Relaxed structures: amorphous SiO2/HfO2 with an oxide layer of 75% Pa and 25% Ta

Each slab has the added oxide between SiO2 below and HfO2 above. Learned potentials melted, quenched and relaxed it. DFT then relaxed only its middle, for up to 12 steps.

A slab (Hf24O116Pa6Si24Ta2), relaxed in r2SCAN:
172
Lattice="10.5 0 0 0 10.5 0 0 0 30" pbc="T T F"
O 7.487 4.775 5.208
O 4.785 4.361 5.317
O 6.222 2.207 5.48
O 9.976 4.324 5.641
O 2.153 3.563 5.677
O 9.567 6.902 5.673
Si 6.265 3.812 5.766
O 1.538 8.068 5.893
O 0.274 1.742 5.967
Si 8.825 5.439 5.971
O 6.051 10.086 6.04
O 8.296 1.01 6.134
O 9.984 9.557 6.062
Si 0.625 3.317 6.211
Si 3.409 4.463 6.2
O 2.889 5.972 6.222
O 4.306 8.141 6.297
Si 10.488 8.053 6.411
Si 6.728 1.001 6.464
Si 9.77 0.587 6.555
Si 2.859 7.511 6.662
Si 5.507 8.925 7.043
O 6.395 3.799 7.387
O 8.242 5.737 7.457
O 6.797 7.999 7.481
O 3.838 4.085 7.734
O 0.604 3.731 7.766
O 6.477 1.127 8.092
O 0.049 7.833 8.063
O 9.853 0.628 8.162
O 2.609 7.785 8.245
Si 7.15 6.618 8.274
Si 5.287 4.387 8.396
O 4.895 9.647 8.362
O 5.663 5.964 8.462
Si 1.297 8.241 9.021
Si 5.373 0.48 9.132
O 1.46 9.822 9.051
Si 0.431 0.494 9.343
O 1.379 1.757 9.258
Si 1.071 3.318 9.321
O 4.147 1.516 9.391
O 7.788 7.036 9.666
O 5.19 3.829 9.875
O 2.521 3.753 9.979
Si 3.909 2.896 10.241
O 10.392 3.571 10.42
O 1.184 7.749 10.543
O 7.983 4.555 10.632
O 5.947 10.497 10.591
O 10.263 0.342 10.801
Si 8.164 6.144 10.945
O 9.732 6.272 11.232
Si 9.061 3.566 11.376
O 8.483 2.054 11.668
O 4.194 2.619 11.779
Si 0.16 7.456 11.765
O 7.286 6.796 12.12
Si 5.626 9.937 12.095
O 5.16 8.389 12.223
O 9.722 8.694 12.235
Pa 9.146 0.207 12.565
O 4.417 0.268 12.81
O 6.155 4.614 12.784
O 9.124 4.078 12.934
O 0.995 6.856 12.992
O 7.009 10.202 12.966
Si 4.403 1.855 13.172
Pa 5.551 6.551 13.251
O 3.453 5.711 13.353
O 5.829 2.061 13.988
O 3.215 2.465 14.047
Si 2.212 6.62 13.979
Pa 7.399 3.759 14.227
O 10.414 0.031 14.27
O 2.788 8.039 14.467
O 7.567 6.168 14.727
O 8.3 1.752 14.778
Hf 3.397 4.149 15.084
O 5.321 4.742 15.17
O 1.877 5.651 15.227
O 5.34 7.616 15.292
Hf 6.709 0.48 15.36
O 7.433 9.141 15.493
Si 0.343 10.438 15.823
O 4.813 10.457 15.881
O 1.973 10.328 15.967
O 1.789 3.303 16.051
Ta 7.128 7.346 16.081
Pa 3.637 8.839 16.242
O 7.279 3.621 16.375
O 4.267 2.737 16.496
O 9.804 4.107 16.53
O 0.107 1.325 16.647
O 10.068 9.315 16.646
Hf 8.896 2.386 16.987
O 0.187 6.933 17.029
O 7.278 1.062 17.147
Pa 2.452 1.802 17.27
Hf 5.528 4.105 17.317
Pa 0.948 5.043 17.332
O 3.584 5.054 17.336
O 6.25 6.258 17.413
O 8.261 7.663 17.645
Si 9.839 8.119 17.717
O 3.151 7.719 17.787
O 1.489 3.251 18.542
O 2.328 0.408 18.713
O 5.741 2.587 18.751
O 8.662 2.623 18.913
O 5.7 10.349 19.042
O 8.67 0.078 19.114
O 8.75 5.28 19.141
Hf 3.722 6.159 19.101
O 5.432 4.949 19.234
O 1.783 5.67 19.274
O 10.181 8.322 19.252
Ta 7.097 1.12 19.353
Hf 7.129 6.349 19.423
O 5.017 7.486 19.826
O 7.472 7.99 20.439
O 3.436 2.473 20.563
Hf 8.823 3.874 20.588
Hf 1.801 3.954 20.63
Hf 9.068 9.321 20.581
Hf 1.984 0.756 20.683
Hf 5.238 3.459 20.663
Hf 5.481 9.207 20.666
O 0.724 2.285 20.759
O 7.062 2.435 20.854
O 3.672 5.033 21.022
O 7.157 5.049 21.107
O 7.169 10.409 21.126
O 0.06 4.837 21.164
O 0.292 10.238 21.176
O 3.759 10.23 21.162
O 1.944 3.787 22.791
O 5.446 3.784 22.789
O 8.941 3.786 22.788
O 1.948 9.037 22.795
O 5.441 9.036 22.789
O 8.943 9.035 22.792
O 1.943 1.065 22.987
O 5.441 1.064 22.988
O 8.943 1.062 22.985
O 1.944 6.315 22.985
O 5.444 6.313 22.983
O 8.944 6.314 22.986
Hf 0.193 5.202 23.273
Hf 3.693 5.201 23.272
Hf 7.193 5.201 23.272
Hf 0.193 10.452 23.276
Hf 3.692 10.45 23.277
Hf 7.191 10.451 23.273
Hf 1.943 2.538 24.376
Hf 5.443 2.538 24.376
Hf 8.942 2.539 24.373
Hf 1.945 7.786 24.378
Hf 5.444 7.787 24.374
Hf 8.944 7.787 24.377
O 0.19 3.834 24.747
O 3.694 3.833 24.747
O 7.193 3.835 24.75
O 7.191 9.084 24.748
O 0.192 1.393 24.8
O 3.691 1.391 24.802
O 7.193 1.392 24.798
O 0.194 6.641 24.8
O 3.695 6.64 24.798
O 7.194 6.642 24.798
O 0.192 9.083 24.751
O 3.696 9.082 24.753

A slab (Hf24O116Pa6Si24Ta2), relaxed in r2SCAN:
172
Lattice="10.5 0 0 0 10.5 0 0 0 30" pbc="T T F"
O 8.751 1.072 5.267
O 0.899 1.515 5.384
O 9.747 3.645 5.474
O 7.981 8.925 5.544
O 6.188 0.344 5.745
O 3.649 1.097 5.799
O 9.071 6.394 5.751
Si 9.928 2.061 5.855
Si 7.746 10.481 5.984
O 7.373 4.471 6.123
Si 8.949 4.845 6.256
Si 2.13 1.106 6.382
Si 8.864 7.868 6.426
O 10.311 8.581 6.505
Si 5.07 1.144 6.597
O 5.533 2.681 6.763
O 1.906 10.106 6.959
Si 6.373 3.944 7.274
O 9.815 1.931 7.484
O 2.064 2.247 7.516
O 8.029 0.079 7.59
O 5.334 5.141 7.615
Si 0.784 9.171 7.642
O 9.45 4.824 7.813
O 8.181 7.773 7.911
O 4.922 0.519 8.097
O 1.421 7.861 8.328
Si 9.256 0.728 8.422
O 7.304 3.575 8.567
O 10.433 10.126 8.654
O 3.167 4.187 8.764
Si 4.35 5.271 8.883
Si 2.384 2.801 8.979
O 3.718 6.763 8.963
Si 8.366 4.695 9.076
O 3.516 9.226 9.128
Si 5.021 9.808 9.222
Si 7.488 7.603 9.298
O 6.165 8.603 9.287
O 7.414 5.979 9.437
Si 2.681 7.884 9.357
O 1.027 3.225 9.786
O 8.814 1.303 9.885
O 3.281 1.864 9.908
O 8.718 7.961 10.261
O 9.15 4.161 10.371
O 5.06 5.064 10.354
O 5.029 0.057 10.659
Si 0.205 4.164 10.809
O 0.583 5.734 10.931
O 2.237 7.716 10.91
Si 3.717 0.901 11.125
O 2.371 0.057 11.482
Si 8.642 1.003 11.474
O 8.122 9.998 11.594
Si 8.931 8.604 11.691
O 2.915 5.272 11.818
Si 1.771 6.422 11.787
Si 4.546 5.37 11.864
O 10.46 8.844 12.092
O 10.117 1.088 12.261
O 0.391 3.607 12.322
O 4.189 1.697 12.443
O 4.902 6.893 12.35
O 7.678 1.821 12.494
O 8.16 7.683 12.752
O 4.984 4.285 12.962
Si 0.259 2.279 13.211
Pa 1.531 9.734 13.2
O 1.522 6.909 13.315
O 3.478 9.029 13.328
Si 4.617 7.909 13.597
O 1.648 1.665 13.752
O 5.959 8.789 13.837
Si 7.512 8.356 14.064
Pa 4.015 2.815 14.188
O 9.692 2.543 14.43
O 8.355 9.737 14.386
Pa 7.731 1.265 14.61
O 4.052 7.102 14.896
O 6.28 2.84 15.053
O 7.483 7.17 15.109
O 3.012 4.344 15.163
O 1.043 9.125 15.186
O 4.114 1.096 15.374
Pa 2.115 6.328 15.437
O 0.525 4.965 15.878
O 6.535 0.072 16.009
O 0.343 1.191 16.53
O 8.232 2.123 16.558
Pa 10.185 3.222 16.677
O 5.823 5.113 16.773
Ta 6.715 3.518 16.924
O 8.37 4.641 16.932
Hf 7.281 6.632 16.929
Hf 0.935 9.891 17.126
O 2.846 10.063 17.1
Pa 4.866 10.463 17.068
O 2.084 7.189 17.268
O 8.954 7.561 17.417
O 5.357 2.178 17.513
O 5.983 8.072 17.632
O 0.781 3.311 18.497
O 6.903 3.515 18.926
O 0.474 8.668 18.869
O 0.878 0.603 18.991
O 6.729 0.696 19.069
O 3.922 0.838 19.201
O 3.849 6.09 19.216
O 7.344 6.335 19.201
O 3.792 8.631 19.199
O 3.862 3.294 19.315
O 0.414 6.068 19.262
Hf 9.321 7.317 19.286
Hf 2.134 7.351 19.403
Hf 2.137 2.169 19.518
Hf 5.429 7.402 19.464
Ta 5.53 2.221 19.585
O 8.898 8.985 20.325
O 9.071 3.728 20.594
Hf 0.304 10.085 20.606
Hf 7.399 4.796 20.672
O 5.768 8.962 20.713
Hf 3.791 9.97 20.741
Hf 7.405 10.3 20.722
Hf 0.243 4.725 20.755
Hf 3.82 4.784 20.758
O 1.954 3.61 20.917
O 1.996 8.882 20.895
O 5.662 3.601 21.01
O 9.137 0.828 21.188
O 2.12 0.923 21.176
O 5.527 1.009 21.212
O 5.559 6.138 21.163
O 2.166 6.163 21.166
O 9.092 6.204 21.168
O 0.346 5.022 22.835
O 3.838 5.015 22.832
O 7.339 5.016 22.83
O 0.339 10.271 22.83
O 3.84 10.267 22.828
O 7.344 10.265 22.828
O 0.342 2.3 23.021
O 3.841 2.292 23.025
O 7.343 2.292 23.024
O 0.343 7.548 23.024
O 3.841 7.541 23.027
O 7.343 7.542 23.025
Hf 2.089 1.181 23.31
Hf 5.591 1.179 23.312
Hf 9.093 1.18 23.314
Hf 2.091 6.429 23.319
Hf 5.591 6.428 23.316
Hf 9.093 6.431 23.314
Hf 0.342 3.765 24.416
Hf 3.841 3.764 24.416
Hf 7.342 3.764 24.414
Hf 0.342 9.018 24.414
Hf 3.842 9.015 24.413
Hf 7.343 9.015 24.413
O 2.09 2.616 24.84
O 5.592 2.616 24.838
O 9.094 2.616 24.842
O 2.092 5.059 24.795
O 5.59 5.057 24.788
O 9.089 5.057 24.786
O 2.092 7.869 24.843
O 5.592 7.867 24.839
O 9.093 7.867 24.841
O 2.09 10.31 24.783
O 5.591 10.308 24.785
O 9.09 10.308 24.789

A slab (Hf24O116Pa6Si24Ta2), relaxed in r2SCAN:
172
Lattice="10.5 0 0 0 10.5 0 0 0 31" pbc="T T F"
O 8.5 3.417 5.452
O 6.526 1.433 5.97
Si 7.221 2.867 6.372
O 3.839 0.305 6.54
O 5.876 3.805 6.585
Si 9.366 3.855 6.842
Si 5.399 0.698 6.937
O 9.153 5.465 6.994
O 0.466 3.497 7.061
O 6.089 9.77 7.204
O 1.533 9.385 7.391
Si 2.679 0.043 7.688
O 8.234 2.994 7.724
O 3.312 3.668 7.685
O 7.688 7.738 7.782
O 1.906 1.447 7.92
Si 4.943 3.433 7.895
Si 1.785 3.06 7.987
O 5.182 1.82 8.127
Si 8.811 6.591 8.115
O 10.291 7.312 8.307
Si 6.584 8.789 8.372
Si 1.046 8.331 8.57
O 2.461 7.602 9.013
O 5.242 8.067 8.994
O 3.459 9.999 9.034
O 5.672 4.279 9.075
O 8.081 5.749 9.312
O 7.314 9.8 9.421
O 1.367 3.552 9.483
Si 3.756 8.474 9.566
O 0.505 9.265 9.784
Si 6.683 5.132 10.027
O 5.641 6.219 10.636
Si 7.865 9.71 10.948
Si 1.192 3.312 11.073
O 4.072 8.333 11.147
O 8.485 0.667 11.226
O 9.097 8.611 11.313
Si 0.213 9.017 11.345
O 10.441 2.341 11.352
O 7.086 4.333 11.399
O 2.585 2.642 11.51
Si 4.707 6.894 11.747
O 0.818 4.643 11.917
O 1.211 7.922 11.94
O 5.209 2.617 11.96
O 6.773 9.141 11.97
Si 9.779 1.107 12.11
O 0.359 10.4 12.145
O 3.294 6.206 12.155
O 3.795 0.495 12.495
Si 3.739 2.1 12.477
Si 6.285 3.63 12.631
O 9.321 6.141 12.916
Si 2.28 7.228 12.977
O 5.587 7.232 13.025
Si 0.187 5.316 13.254
Pa 5.016 9.614 13.538
O 6.514 0.648 13.584
O 9.257 1.386 13.605
O 7.438 3.075 13.65
Pa 7.908 7.653 13.582
O 5.325 4.455 13.69
O 3.184 8.265 13.821
O 1.337 6.286 13.889
O 3.431 2.707 13.97
Si 7.726 1.525 14.154
O 9.003 9.318 14.176
O 10.282 4.333 14.495
Si 4.526 3.542 14.814
O 7.108 5.998 14.813
O 6.415 8.623 14.849
O 1.271 9.403 15.211
O 4.071 10.341 15.406
O 9.182 7.191 15.503
O 5.521 2.539 15.583
O 7.788 1.269 15.763
Pa 8.767 4.967 15.841
O 3.968 4.611 15.921
Pa 9.904 9.238 16.096
Pa 5.502 6.423 16.29
Ta 2.838 9.282 16.251
O 3.84 7.675 16.492
O 10.472 0.773 16.753
O 6.952 4.637 16.872
O 9.072 3.072 17.139
Pa 6.687 2.189 17.349
O 6.743 7.762 17.376
O 0.614 7.898 17.354
O 1.856 2.874 17.489
O 9.73 5.585 17.653
O 2.385 10.077 17.84
Ta 0.148 2.262 17.86
Hf 3.277 4.249 17.936
O 1.931 5.668 17.913
O 8.562 9.697 17.92
O 5.932 10.343 17.958
O 5.082 2.928 18.116
Si 0.556 6.462 18.087
Si 7.031 9.155 18.104
O 4.843 5.713 18.208
O 0.191 1.096 19.41
O 10.396 3.58 19.533
O 7.313 1.079 19.715
O 7.34 3.735 19.698
O 0.106 6.519 19.652
O 3.776 1.12 19.802
O 7.373 6.244 19.793
O 7.104 8.965 19.753
O 3.742 4.06 19.897
O 3.819 9.051 19.862
Hf 2.119 10.297 19.927
Hf 5.695 5.002 19.98
O 0.288 9.188 19.97
Hf 9.055 5.142 20.075
Hf 9.055 10.343 20.113
Hf 5.41 10.465 20.163
O 5.367 6.595 21.209
O 1.903 1.322 21.317
Hf 7.308 2.457 21.322
Hf 0.327 2.592 21.304
Hf 3.643 2.586 21.306
O 2.115 6.677 21.302
Hf 7.273 7.636 21.349
Hf 0.409 7.689 21.343
Hf 3.709 7.769 21.406
O 9.117 1.343 21.482
O 5.532 1.416 21.557
O 9.086 6.595 21.587
O 5.609 3.904 21.734
O 8.834 9.141 21.719
O 1.95 3.757 21.845
O 9.017 3.919 21.756
O 5.581 9.147 21.799
O 2.068 9.186 21.786
O 0.266 2.738 23.443
O 3.763 2.73 23.445
O 7.26 2.734 23.448
O 0.264 7.988 23.444
O 3.765 7.982 23.436
O 7.264 7.986 23.44
O 0.266 0.014 23.63
O 3.766 0.009 23.638
O 7.266 0.013 23.633
O 0.263 5.265 23.641
O 3.764 5.256 23.632
O 7.266 5.261 23.635
Hf 2.011 4.146 23.927
Hf 5.514 4.141 23.926
Hf 9.015 4.148 23.928
Hf 2.015 9.396 23.922
Hf 5.516 9.396 23.922
Hf 9.016 9.397 23.923
Hf 0.266 1.481 25.025
Hf 3.765 1.479 25.029
Hf 7.266 1.479 25.028
Hf 0.265 6.735 25.029
Hf 3.766 6.73 25.02
Hf 7.266 6.732 25.023
O 2.011 2.773 25.401
O 5.51 2.774 25.405
O 9.017 2.773 25.399
O 5.515 5.583 25.446
O 2.017 8.025 25.395
O 5.514 8.024 25.394
O 9.014 8.027 25.396
O 2.013 0.331 25.451
O 5.518 0.333 25.45
O 9.016 0.331 25.451
O 2.017 5.584 25.452
O 9.013 5.585 25.457

A slab (Hf24O116Pa6Si24Ta2), relaxed in r2SCAN:
172
Lattice="10.5 0 0 0 10.5 0 0 0 30" pbc="T T F"
O 1.021 2.878 5.439
O 8.848 3.365 5.418
O 9.662 0.844 5.569
O 3.728 3.622 5.604
O 1.872 5.429 5.625
O 8.555 5.945 5.648
O 8.934 8.699 5.566
O 5.6 1.878 5.907
O 6.349 4.383 5.9
Si 10.038 2.383 5.958
Si 2.183 3.877 6.034
Si 7.954 4.515 6.165
O 3.03 7.819 6.253
Si 8.817 10.15 6.301
Si 5.149 3.364 6.352
Si 9.135 7.288 6.367
O 4.617 9.996 6.421
O 7.244 10.468 6.417
O 0.26 7.228 6.545
Si 1.817 6.752 6.58
Si 5.798 0.552 6.797
Si 4.233 8.568 7.087
O 5.679 7.827 7.282
O 10.024 2.492 7.586
O 2.139 3.711 7.655
O 8.223 7.359 7.726
O 8.171 4.303 7.78
O 9.385 9.998 7.802
O 4.959 3.397 7.98
O 2.187 6.271 8.092
O 5.723 0.973 8.379
Si 9.48 3.697 8.528
Si 6.803 7.678 8.451
O 0.044 4.913 8.631
O 3.749 8.803 8.601
O 1.15 9.013 8.599
Si 1.66 4.864 8.687
Si 10.202 9.527 9.083
Si 5.274 2.317 9.165
O 6.397 6.318 9.254
O 6.903 8.889 9.51
Si 2.48 8.954 9.562
O 3.914 2.315 10.024
O 9.072 3.259 10.027
O 0.004 0.304 10.075
O 2.321 4.524 10.103
O 9.392 8.525 10.089
O 6.44 2.497 10.269
O 2.489 10.273 10.502
O 2.522 7.694 10.566
Si 6.337 6.209 10.845
Si 7.926 8.655 10.767
Si 2.857 3.185 10.864
Si 1.238 0.643 11.089
O 1.59 2.213 11.058
O 4.854 6.551 11.366
O 6.844 4.865 11.538
O 7.478 7.24 11.457
Pa 7.864 2.911 11.753
Si 3.43 7.208 11.794
O 7.713 9.769 11.885
O 3.524 3.763 12.228
O 9.463 1.754 12.349
O 2.543 6.175 12.616
O 0.965 0.258 12.662
O 3.828 8.463 12.741
O 9.017 4.365 13.18
Si 2.719 4.706 13.297
Si 10.236 0.912 13.519
O 7.123 1.372 13.509
O 1.263 4.093 13.493
O 6.374 8.181 13.838
Ta 7.388 10.038 13.78
O 6.441 3.883 13.933
Pa 7.382 5.703 13.93
Si 4.818 8.778 13.955
O 5.277 10.326 13.972
O 9.275 10.214 14.066
O 3.64 2.2 14.511
Hf 10.26 3.924 14.681
O 3.398 5.073 14.729
O 10.454 1.942 14.759
O 8.714 6.976 14.86
Pa 5.366 2.038 15.099
O 4.298 8.138 15.363
O 6.173 6.02 15.589
O 0.596 5.567 15.771
O 7.297 9.824 15.801
O 8.53 4.633 15.85
Pa 2.878 6.276 16.409
O 7.168 2.178 16.594
O 4.991 3.721 16.62
Ta 9.535 6.423 16.648
O 4.852 0.454 16.663
Pa 6.114 8.06 16.768
O 2.048 7.998 16.944
O 10.045 8.172 16.946
Pa 6.607 4.558 17.318
Hf 7.959 0.493 17.443
O 7.661 6.645 17.509
O 4.854 6.639 17.571
Si 4.095 0.112 18.003
O 9.84 0.351 18.098
O 2.464 5.045 18.058
O 2.459 0.219 18.164
O 9.892 5.366 18.218
Hf 0.827 9.208 18.191
O 7.383 9.155 18.284
O 4.618 9.109 18.395
O 4.496 1.193 19.206
O 7.585 1.224 19.284
O 7.581 4.531 19.269
O 4.856 4.603 19.356
O 2.19 8.223 19.504
O 10 8.194 19.494
O 0.819 2.358 19.683
Hf 2.882 4.77 19.939
Hf 9.716 1.143 20.141
Hf 2.365 1.157 20.114
Hf 9.628 4.769 20.093
Hf 7.804 8.33 20.115
O 6.17 7.035 20.247
Hf 4.47 8.287 20.3
O 0.837 10.332 20.309
O 0.976 5.7 20.446
Hf 5.999 1.118 20.577
Hf 6.197 4.855 20.704
O 6.159 9.559 20.651
Hf 0.857 7.678 20.772
O 3.141 2.961 20.878
O 9.051 2.969 20.88
O 8.695 6.403 20.892
O 3.519 6.473 20.913
O 8.704 9.962 20.948
O 3.502 9.995 20.969
O 6.291 2.946 21.155
O 4.829 1.196 22.526
O 10.076 1.193 22.506
O 4.827 4.695 22.525
O 10.076 4.688 22.51
O 4.829 8.19 22.524
O 10.076 8.194 22.508
O 2.3 1.192 22.713
O 7.547 1.189 22.709
O 2.302 4.689 22.715
O 7.547 4.691 22.703
O 2.303 8.194 22.714
O 7.548 8.189 22.7
Hf 3.418 2.94 23.011
Hf 8.665 2.941 22.988
Hf 3.419 6.442 23.008
Hf 8.667 6.44 22.988
Hf 3.417 9.943 23.007
Hf 8.665 9.94 22.987
Hf 0.824 1.19 24.096
Hf 6.083 1.188 24.107
Hf 0.828 4.687 24.098
Hf 6.084 4.69 24.104
Hf 0.828 8.191 24.095
Hf 6.085 8.187 24.103
O 1.976 2.938 24.532
O 4.789 2.944 24.484
O 7.232 2.941 24.521
O 10.034 2.939 24.463
O 1.974 6.44 24.524
O 4.788 6.441 24.484
O 7.232 6.44 24.519
O 10.035 6.441 24.462
O 1.973 9.94 24.528
O 4.788 9.943 24.479
O 7.231 9.934 24.521
O 10.032 9.946 24.461

A slab (Hf24O116Pa6Si24Ta2), relaxed in r2SCAN:
172
Lattice="10.5 0 0 0 10.5 0 0 0 30" pbc="T T F"
O 0.058 4.29 5.301
O 0.013 8.662 5.293
O 9.067 2.102 5.409
O 8.322 10.027 5.371
O 1.52 6.485 5.543
O 8.272 7.332 5.566
O 2.578 8.879 5.632
O 6.614 1.457 5.69
O 2.605 4.09 5.666
O 8.034 4.657 5.763
Si 9.034 8.709 5.942
Si 8.101 0.973 6.045
Si 9.26 3.594 5.97
Si 1.323 4.971 6.04
Si 1.286 8.006 6.021
O 4.25 2.17 6.15
O 4.821 10.1 6.056
O 4.728 7.453 6.187
Si 5.319 1.043 6.546
O 4.949 4.838 6.488
Si 3.943 8.838 6.482
Si 3.852 3.66 6.578
Si 8.076 6.075 6.57
Si 5.199 6.271 7.192
O 6.773 6.34 7.454
O 9.481 3.463 7.587
O 1.049 8.034 7.633
O 9.126 8.83 7.567
O 8.233 0.871 7.668
O 1.112 4.947 7.668
O 9.29 6.03 7.651
O 5.707 0.946 8.136
O 3.523 3.583 8.138
O 3.565 8.89 8.062
Si 10.117 4.784 8.291
O 4.507 6.543 8.64
Si 10.39 8.672 8.569
Si 7.152 0.854 8.887
O 1.491 1.993 8.915
O 0.15 10.234 8.863
Si 4.091 7.996 9.297
Si 2.801 2.889 9.389
O 7.562 2.272 9.665
Si 0.631 0.911 9.825
O 9.637 4.351 9.801
O 10.192 7.759 9.874
O 7.373 10.135 9.87
O 5.4 8.526 10.037
O 3.842 2.002 10.323
Si 8.854 2.981 10.395
O 2.295 4.096 10.36
O 2.916 8.242 10.395
O 9.975 1.794 10.537
Si 6.708 9.001 10.811
O 1.461 0.05 10.933
O 7.733 7.743 10.869
Si 9.302 7.793 11.228
Si 2.495 9.417 11.465
O 8.27 3.494 11.825
Si 3.701 1.555 11.899
Si 2.059 3.959 11.951
O 3.692 10.421 11.97
O 9.601 9.15 12.055
O 9.755 6.588 12.196
O 0.533 4.317 12.274
O 6.419 9.654 12.258
O 2.332 2.386 12.362
O 2.026 8.503 12.713
O 3.019 4.887 12.861
O 4.673 2.044 13.1
Si 10.37 5.46 13.168
Si 7.91 3.782 13.365
O 4.996 7.554 13.408
O 6.734 4.838 13.749
Pa 3.131 7.02 13.925
O 7.656 7.748 13.876
O 9.153 4.764 13.995
O 7.749 2.467 14.245
O 0.895 6.193 14.196
Pa 9.724 9.166 14.161
O 0.118 0.619 14.293
Pa 6.056 9.297 14.315
O 8.082 10.194 14.675
Pa 3.659 3.174 14.765
O 1.452 3.128 14.854
O 4.185 5.413 15.035
O 3.93 9.086 15.121
O 1.095 8.607 15.205
Pa 7.412 6.173 15.321
Ta 0.651 1.683 15.729
O 5.399 2.872 15.725
O 9.329 7.381 15.745
O 2.605 1.045 15.802
Hf 7.233 2.047 16.137
O 6.552 8.165 16.099
O 2.588 6.985 16.172
Ta 0.584 6.819 16.293
Hf 2.453 9.627 16.407
O 6.412 0.289 16.462
O 9.39 2.282 16.456
O 8.093 4.743 16.726
O 0.298 5.056 16.652
O 3.051 3.917 16.825
O 0.458 10.399 16.899
Hf 3.928 5.699 17.085
O 5.901 5.91 17.073
O 0.989 2.148 17.789
Hf 7.03 9.223 17.811
O 0.632 7.662 17.95
Hf 9.788 3.853 17.952
O 7.062 2.803 18.074
O 2.899 9.459 18.37
O 8.334 0.186 18.597
Hf 6.709 4.826 18.627
Hf 10.345 0.562 18.709
O 3.141 6.683 18.706
O 4.555 4.484 18.808
O 8.206 7.943 18.755
O 5.442 9.014 18.81
Pa 2.571 3.221 18.921
O 0.929 4.391 19.049
O 8.719 5.152 19.195
O 3.685 1.516 19.302
O 9.517 2.321 19.374
Hf 1.747 8.108 19.565
Hf 7.576 1.798 19.824
Hf 4.339 10.256 19.87
O 6.108 6.229 19.953
O 0.913 10.074 20.069
Hf 8.872 6.864 20.232
Hf 4.141 5.875 20.319
O 6.128 0.499 20.458
O 6.801 3.613 20.53
O 0.222 7.316 20.638
O 2.818 4.176 20.851
O 2.788 7.218 21.137
O 3.399 9.897 21.64
O 8.254 1.401 21.678
O 0.426 1.834 21.859
O 0.06 5.116 22.042
O 8.282 6.203 22.052
O 8.454 9.034 22.108
O 4.865 5.417 22.168
O 5.769 8.792 22.25
Hf 1.658 0.241 22.449
Hf 1.373 3.586 22.414
Hf 6.357 3.899 22.435
Hf 6.799 0.137 22.517
O 5.662 1.977 22.59
Hf 1.265 6.848 22.671
O 0.807 8.817 22.786
O 2.685 2.137 22.941
Hf 6.936 7.321 23.197
Hf 9.356 1.822 23.36
O 2.301 5.043 23.42
O 7.99 3.317 23.481
Hf 9.145 5.13 23.577
Hf 4.144 8.957 23.652
Hf 9.529 9.101 23.818
O 6.867 5.393 23.883
O 2.848 7.371 23.878
O 8.179 0.279 24.025
O 0.177 0.373 23.97
Hf 4.271 1.728 24.023
O 10.453 3.511 24.003
Hf 4.155 5.63 23.983
O 5.463 0.038 24.143
O 10.228 6.79 24.063
O 2.95 0.019 24.182
O 5.233 7.343 24.416
O 4.602 3.678 24.497
O 7.995 8.079 24.59
